Relaxed structures from a DFT study of interstitial H in amorphous In-Ga oxide (In:Ga = 1:2)

They can include metastable forms and reference structures, such as a clean host or a free molecule. Learned potentials proposed many of the starting structures, and made any amorphous part.

A periodic cell (Ga48HIn24O108, charge -1), relaxed in HSE06:
181
Lattice="13.1812 0 0 0 13.1812 0 0 0 13.1812" pbc="T T T"
O 5.915 10.732 0.018
Ga 8.191 0.563 0.226
Ga 4.095 3.104 0.192
O 8.031 8.636 0.208
In 1.309 8.7 0.154
In 3.757 10.815 0.19
O 1.624 1.816 0.561
O 2.982 4.502 0.551
O 7.954 5.342 0.611
In 11.953 6.549 0.948
O 5.223 7.255 0.931
O 8.516 12.083 0.915
Ga 9.669 8.741 0.98
O 3.326 12.708 1.036
Ga 4.883 0.509 1.061
O 8.71 2.123 1.062
In 7.116 3.499 1.071
O 1.703 10.539 1.371
Ga 10.493 11.786 1.402
In 7.233 7.107 1.527
Ga 6.909 11.306 1.484
Ga 0.741 12.088 1.635
O 4.597 2.182 1.803
In 10.738 2.097 1.871
O 12.298 11.281 1.983
O 9.333 7.312 2.076
O 2.189 8.056 2.095
O 10.054 10.099 2.178
Ga 1.253 1.986 2.335
O 12.732 2.776 2.332
Ga 2.393 4.816 2.261
O 12.481 8.022 2.34
O 4.213 10.046 2.251
O 5.754 12.545 2.323
O 11.093 5.179 2.448
O 0.67 5.555 2.412
O 10.455 0.098 2.486
O 7.261 10.005 2.643
In 4.303 7.736 2.781
O 1.083 0.235 2.919
Ga 12.128 9.749 3.008
O 6.657 3.499 3.079
Ga 2.387 9.909 3.095
O 2.344 3.192 3.19
Ga 12.598 4.405 3.188
Ga 0.87 7.451 3.233
O 3.492 5.803 3.322
O 6.269 7.329 3.381
Ga 4.696 11.412 3.408
Ga 9.949 6.239 3.462
Ga 8.742 10.158 3.655
In 4.763 2.717 3.751
O 10.259 2.34 3.896
O 0.678 9.565 3.888
O 2.929 11.619 4.006
O 8.346 5.666 4.14
Ga 9.63 0.349 4.16
O 7.943 1.107 4.208
In 8.203 3.357 4.44
O 3.416 8.877 4.36
O 8.784 8.579 4.619
O 11.244 9.975 4.591
O 8.86 11.732 4.589
Ga 1.764 12.914 4.611
Ga 7.501 7.23 4.698
O 10.946 6.97 4.785
O 5.869 11.475 4.811
O 5.111 0.965 4.919
O 1.16 6.742 4.88
O 12.411 4.374 5.001
Ga 6.738 13.171 4.957
O 4.46 3.962 5.32
In 2.892 5.438 5.319
Ga 11.247 2.955 5.538
O 0.343 12.189 5.491
Ga 10.469 8.593 5.65
O 2.421 1.099 5.666
O 12.712 1.755 5.658
O 9.677 3.942 5.78
O 10.398 0.238 5.882
In 12.567 6.311 5.908
In 13.059 10.156 5.872
Ga 3.156 8.712 6.135
Ga 12.199 13.179 6.323
O 7.27 3.207 6.369
O 3.824 6.976 6.376
O 6.927 7.57 6.449
Ga 4.036 0.819 6.523
O 12.136 8.415 6.552
O 1.801 4.428 6.73
In 9.376 11.714 6.74
O 7.259 12.741 6.745
Ga 5.54 3.613 6.764
O 1.677 9.55 6.81
In 5.658 11.088 6.815
In 1.065 2.508 6.853
O 9.446 9.601 6.934
O 4.521 9.407 7.214
O 11.647 11.354 7.159
Ga 5.425 6.831 7.283
Ga 8.94 3.398 7.386
O 5.025 2.018 7.518
O 4.327 12.477 7.512
O 10.916 2.84 7.565
Ga 8.028 8.692 7.628
O 5.41 5.069 7.824
O 0.024 6.414 7.831
O 10.44 7.038 7.884
O 12.289 0.618 8.081
O 7.149 10.304 8.083
O 8.783 1.691 8.183
In 6.807 1.07 8.269
O 2.03 1.465 8.4
Ga 12.057 7.812 8.429
Ga 1.254 5.218 8.51
Ga 10.488 1.045 8.576
H 2.935 5.574 8.622
O 0.317 3.553 8.67
O 8.562 4.618 8.73
Ga 1.459 9.858 8.66
O 12.839 9.556 8.901
O 1.806 11.661 8.942
O 9.93 12.392 8.94
O 5.297 7.42 9.048
O 8.088 7.593 9.022
Ga 11.613 11.035 9.01
Ga 11.736 3.513 9.052
Ga 4.335 8.992 9.072
Ga 9.599 6.181 9.242
In 0.65 0.149 9.357
O 2.63 8.822 9.505
Ga 6.755 11.138 9.7
In 3.696 12.159 9.668
O 11.009 4.944 9.846
In 4.385 5.286 9.768
O 6.584 12.922 9.844
O 6.643 2.523 9.857
O 5.015 10.529 9.856
O 4.144 0.949 9.995
Ga 2.756 2.131 9.979
O 11.091 2.031 10.135
Ga 7.592 4.015 10.2
O 1.054 5.876 10.228
Ga 6.981 7.02 10.344
O 11.721 7.552 10.306
O 10.639 10.18 10.401
O 12.426 12.169 10.363
O 6.329 5.312 10.538
O 3.229 3.722 10.679
O 8.735 6.353 10.986
O 1.389 1.244 11.072
O 7.88 10.63 11.051
In 9.596 11.881 11.059
In 12.389 5.767 11.171
In 5.705 1.417 11.295
Ga 11.605 8.959 11.419
O 3.753 6.296 11.512
O 6.062 8.188 11.494
Ga 10.019 2.188 11.633
O 8.813 3.6 11.621
O 9.018 0.617 11.738
O 3.061 11.982 11.701
In 2.029 5.218 11.926
O 0.249 4.158 12.144
O 13.139 9.821 12.107
Ga 12.657 11.594 12.103
Ga 6.981 9.584 12.264
Ga 9.187 5.312 12.407
In 0.065 2.215 12.469
Ga 4.519 7.602 12.463
Ga 2.405 0.3 12.64
O 3.94 1.459 12.563
O 5.796 3.344 12.718
O 10.952 5.429 12.743
O 3.267 8.935 12.663
O 10.906 11.752 12.767
O 0.476 6.848 12.883
O 11.265 2.029 13.007
O 6.389 0.55 13.089
O 11.01 8.317 13.053
O 0.53 12.739 13.087

A periodic cell (Ga48HIn24O108, charge -1), relaxed in r2SCAN:
181
Lattice="13.1812 0 0 0 13.1812 0 0 0 13.1812" pbc="T T T"
O 0.663 12.632 0.001
O 5.934 10.733 0.14
Ga 8.184 0.59 0.198
In 1.322 8.637 0.249
In 3.791 10.908 0.158
O 8.039 8.641 0.273
O 2.879 4.505 0.393
O 1.541 1.861 0.552
O 7.913 5.259 0.648
O 8.573 12.056 0.773
O 5.294 7.175 0.893
Ga 9.749 8.639 0.889
Ga 4.915 0.67 1.016
O 8.649 2.142 1.066
In 6.928 3.423 1.066
In 12.099 6.404 1.112
O 3.428 12.75 1.085
Ga 10.526 11.819 1.383
Ga 6.957 11.476 1.5
O 4.732 2.44 1.584
In 7.278 7.027 1.569
O 1.917 10.514 1.622
Ga 0.805 12.007 1.738
In 10.663 2.118 1.9
O 2.159 7.673 1.914
O 10.096 10.063 2.034
O 12.319 11.282 2.009
Ga 2.296 4.813 2.1
O 0.507 5.253 2.138
O 9.397 7.272 2.065
O 12.654 8.08 2.228
Ga 1.215 1.936 2.347
O 6.082 12.92 2.265
O 10.374 0.102 2.492
O 12.665 2.621 2.469
O 4.499 9.869 2.512
O 11.037 5.064 2.551
In 4.181 7.599 2.623
O 7.383 10.194 2.746
O 1.169 0.19 2.957
Ga 12.069 9.715 2.972
O 2.331 3.19 3.128
O 6.586 3.581 3.093
O 3.528 5.634 3.201
Ga 12.579 4.291 3.258
O 6.215 7.511 3.347
Ga 2.82 10.306 3.292
Ga 1.099 7.907 3.428
Ga 9.872 6.155 3.485
In 4.565 2.978 3.585
Ga 9.076 10.128 3.704
Ga 5.864 9.982 3.797
O 10.145 2.335 3.932
O 0.522 9.636 3.964
Ga 6.297 0.112 4.104
O 8.201 5.675 4.057
Ga 9.508 0.368 4.197
O 7.808 1.12 4.254
O 2.961 8.65 4.256
In 8.098 3.338 4.466
O 10.974 9.85 4.469
O 2.892 11.588 4.524
O 8.672 8.543 4.619
O 8.959 11.733 4.559
O 4.864 1.142 4.662
O 1.068 6.588 4.699
Ga 7.391 7.207 4.722
O 5.895 11.62 4.722
Ga 1.676 12.889 4.719
O 10.817 6.896 4.84
O 12.402 4.337 5.074
H 5.742 9.175 5.124
In 2.876 5.487 5.228
O 4.478 4.1 5.301
O 0.144 12.219 5.461
Ga 11.147 2.953 5.572
O 12.625 1.766 5.654
Ga 10.337 8.503 5.715
O 2.299 1.11 5.751
O 9.602 3.997 5.786
In 12.526 6.32 5.857
In 12.95 10.208 5.912
O 10.267 0.361 5.951
Ga 3.1 8.805 6.112
Ga 12.06 0.048 6.325
O 3.747 7.044 6.339
Ga 4.025 0.803 6.359
O 7.211 3.286 6.433
O 6.882 7.407 6.508
O 12.074 8.418 6.488
O 1.885 4.416 6.694
In 5.725 11.164 6.728
In 9.273 11.728 6.726
In 1.008 2.5 6.827
Ga 5.451 3.619 6.777
O 1.574 9.529 6.805
O 9.331 9.556 6.949
O 7.359 12.542 7.023
O 11.471 11.362 7.133
O 4.409 9.537 7.197
Ga 5.304 6.808 7.314
O 4.99 1.973 7.403
Ga 8.881 3.413 7.41
O 4.357 12.53 7.446
O 10.841 2.875 7.585
Ga 7.92 8.636 7.651
O 0.058 6.49 7.795
O 5.136 5.045 7.879
O 10.451 7.096 7.943
O 12.234 0.613 8.098
In 6.772 1.018 8.189
O 6.941 10.108 8.172
O 8.745 1.72 8.264
Ga 1.213 5.168 8.269
Ga 12.079 7.884 8.394
O 1.947 1.629 8.502
O 0.186 3.647 8.529
Ga 10.442 1.058 8.618
Ga 1.439 9.938 8.637
O 8.521 4.643 8.76
O 12.796 9.657 8.807
O 1.795 11.748 8.847
O 8.066 7.528 9.047
Ga 4.293 9.059 9.05
Ga 11.545 11.109 9.03
Ga 11.661 3.564 9.065
O 5.186 7.44 9.052
O 9.979 12.41 9.087
Ga 9.528 6.195 9.233
In 0.633 0.214 9.373
O 2.582 8.921 9.546
O 2.286 5.63 9.605
In 3.692 12.193 9.605
O 6.544 2.56 9.726
Ga 6.712 11.131 9.701
O 4.121 0.981 9.937
O 10.965 5.023 9.856
In 4.377 5.351 9.852
O 4.958 10.55 9.945
O 6.539 12.922 9.867
Ga 2.76 2.17 10.076
O 11.125 2.077 10.158
Ga 7.529 3.978 10.21
O 12.09 7.6 10.291
O 12.501 12.145 10.393
Ga 7.058 7.045 10.473
O 10.674 10.147 10.459
O 6.361 5.363 10.567
O 3.408 3.635 10.989
O 1.367 1.276 11.13
O 8.822 6.438 11.098
O 7.87 10.652 11.066
In 9.603 11.872 11.146
In 5.734 1.365 11.203
In 12.171 5.833 11.308
Ga 11.716 8.972 11.427
O 0.293 4.205 11.504
O 6.1 8.267 11.505
Ga 10.03 2.223 11.644
O 8.812 3.619 11.587
O 3.814 6.362 11.607
O 9.049 0.658 11.734
O 3.036 12.02 11.683
In 2.022 5.37 11.783
Ga 12.751 11.606 12.133
O 0.035 9.813 12.213
Ga 7.026 9.638 12.331
In 0.063 2.396 12.417
O 3.941 1.425 12.542
O 5.873 3.333 12.481
Ga 9.16 5.269 12.476
Ga 4.577 7.694 12.486
Ga 2.389 0.324 12.675
O 0.508 6.75 12.701
O 3.307 8.99 12.768
O 11 11.804 12.772
Ga 4.071 3.24 12.934
O 10.947 5.311 12.909
O 6.402 0.527 12.993
O 11.283 2.169 13.025
O 11.075 8.157 12.964

A periodic cell (Ga48HIn24O108, charge -1), relaxed in HSE06:
181
Lattice="13.1812 0 0 0 13.1812 0 0 0 13.1812" pbc="T T T"
O 0.677 12.61 0.009
O 5.932 10.726 0.13
In 3.796 10.924 0.112
Ga 8.176 0.59 0.195
In 1.342 8.64 0.238
O 8.036 8.641 0.267
O 2.885 4.505 0.393
O 1.516 1.848 0.559
O 7.911 5.272 0.642
O 8.565 12.06 0.771
O 5.282 7.191 0.889
Ga 9.742 8.632 0.894
Ga 4.919 0.674 1.016
O 8.652 2.138 1.06
In 6.95 3.434 1.07
In 12.133 6.413 1.105
O 3.447 12.744 1.062
Ga 10.527 11.811 1.382
Ga 6.955 11.469 1.49
O 4.734 2.433 1.593
In 7.262 7.036 1.552
O 1.928 10.525 1.635
Ga 0.802 12 1.75
In 10.667 2.092 1.897
O 2.16 7.709 1.915
O 10.089 10.063 2.027
O 12.316 11.278 2.019
Ga 2.3 4.798 2.102
O 0.515 5.24 2.128
O 9.357 7.287 2.077
O 12.647 8.076 2.244
O 6.088 12.914 2.259
Ga 1.204 1.933 2.353
O 10.37 0.095 2.485
O 12.656 2.624 2.47
O 11.053 5.118 2.542
O 4.518 9.856 2.529
In 4.18 7.602 2.625
O 7.382 10.2 2.743
O 1.161 0.189 2.969
Ga 12.066 9.711 2.98
O 2.339 3.177 3.114
O 6.598 3.564 3.088
Ga 12.566 4.301 3.243
O 3.503 5.652 3.204
O 6.21 7.467 3.336
Ga 2.849 10.318 3.281
Ga 1.103 7.926 3.431
Ga 9.872 6.177 3.483
In 4.578 2.962 3.585
Ga 9.073 10.118 3.698
Ga 5.875 9.991 3.806
O 10.15 2.332 3.917
O 0.496 9.633 3.985
Ga 6.304 0.106 4.095
O 8.219 5.665 4.073
Ga 9.51 0.366 4.19
O 7.812 1.114 4.265
O 2.952 8.668 4.251
In 8.104 3.342 4.466
O 10.955 9.841 4.461
O 2.888 11.598 4.511
O 8.961 11.728 4.547
O 8.663 8.535 4.61
O 4.871 1.133 4.65
O 1.069 6.598 4.692
Ga 7.39 7.195 4.712
O 5.909 11.621 4.738
Ga 1.673 12.888 4.733
O 10.801 6.892 4.865
O 12.389 4.351 5.056
H 5.763 9.163 5.123
In 2.873 5.487 5.227
O 4.454 4.075 5.294
O 0.149 12.219 5.496
Ga 11.159 2.955 5.569
O 12.639 1.779 5.686
Ga 10.328 8.506 5.717
O 2.311 1.099 5.774
O 9.607 3.965 5.783
In 12.532 6.335 5.836
O 10.285 0.339 5.926
In 12.942 10.209 5.924
Ga 3.088 8.811 6.105
Ga 12.065 0.058 6.339
O 3.738 7.05 6.321
Ga 4.048 0.796 6.351
O 7.213 3.35 6.413
O 6.864 7.401 6.494
O 12.063 8.427 6.489
O 1.876 4.423 6.687
In 5.736 11.155 6.736
In 9.287 11.712 6.691
In 1.027 2.506 6.841
Ga 5.452 3.621 6.767
O 1.569 9.544 6.803
O 9.299 9.547 6.933
O 11.449 11.357 7.146
O 7.386 12.492 7.069
O 4.401 9.545 7.178
Ga 5.29 6.804 7.3
O 5.047 1.954 7.379
Ga 8.876 3.403 7.402
O 4.382 12.53 7.442
O 10.836 2.863 7.59
Ga 7.903 8.619 7.649
O 0.047 6.494 7.774
O 5.101 5.043 7.865
O 10.444 7.124 7.98
O 12.228 0.595 8.116
In 6.788 0.985 8.207
O 8.743 1.695 8.215
O 6.911 10.073 8.186
Ga 1.199 5.177 8.26
Ga 12.081 7.887 8.398
O 1.925 1.648 8.531
O 0.172 3.662 8.517
Ga 10.438 1.056 8.634
Ga 1.435 9.956 8.633
O 8.54 4.617 8.773
O 12.794 9.665 8.799
O 1.81 11.762 8.853
O 5.157 7.437 9.032
O 8.039 7.492 9.03
Ga 4.287 9.067 9.028
Ga 11.544 11.118 9.044
Ga 11.65 3.568 9.058
O 9.998 12.421 9.134
Ga 9.526 6.185 9.234
In 0.638 0.212 9.379
O 2.579 8.934 9.526
O 2.27 5.614 9.607
In 3.705 12.207 9.595
Ga 6.706 11.119 9.699
O 6.593 2.519 9.755
In 4.358 5.373 9.838
O 4.112 0.993 9.94
O 10.98 5.033 9.854
O 4.946 10.554 9.932
O 6.506 12.906 9.868
Ga 2.751 2.175 10.101
O 11.103 2.091 10.156
Ga 7.532 3.971 10.218
O 12.12 7.605 10.302
O 12.533 12.132 10.399
O 6.346 5.349 10.538
Ga 7.056 7.025 10.473
O 10.69 10.153 10.481
O 3.411 3.645 10.99
O 1.352 1.284 11.14
O 8.809 6.425 11.093
O 7.868 10.658 11.065
In 5.72 1.363 11.207
In 9.607 11.867 11.16
In 12.179 5.837 11.306
Ga 11.725 8.968 11.438
O 0.296 4.219 11.534
O 6.105 8.255 11.501
O 8.822 3.625 11.595
O 3.802 6.374 11.597
O 9.061 0.652 11.749
Ga 10.03 2.222 11.655
O 3.045 12.043 11.67
In 2.027 5.367 11.785
Ga 12.755 11.602 12.14
O 0.036 9.809 12.236
Ga 7.027 9.632 12.321
In 0.066 2.411 12.425
O 3.932 1.441 12.543
O 5.88 3.332 12.508
Ga 9.17 5.274 12.479
Ga 4.574 7.698 12.478
Ga 2.385 0.329 12.679
O 0.522 6.759 12.702
O 3.312 9.006 12.76
O 11.005 11.813 12.776
Ga 4.082 3.248 12.941
O 10.954 5.346 12.905
O 6.395 0.532 12.987
O 11.292 2.181 13.027
O 11.071 8.165 12.973
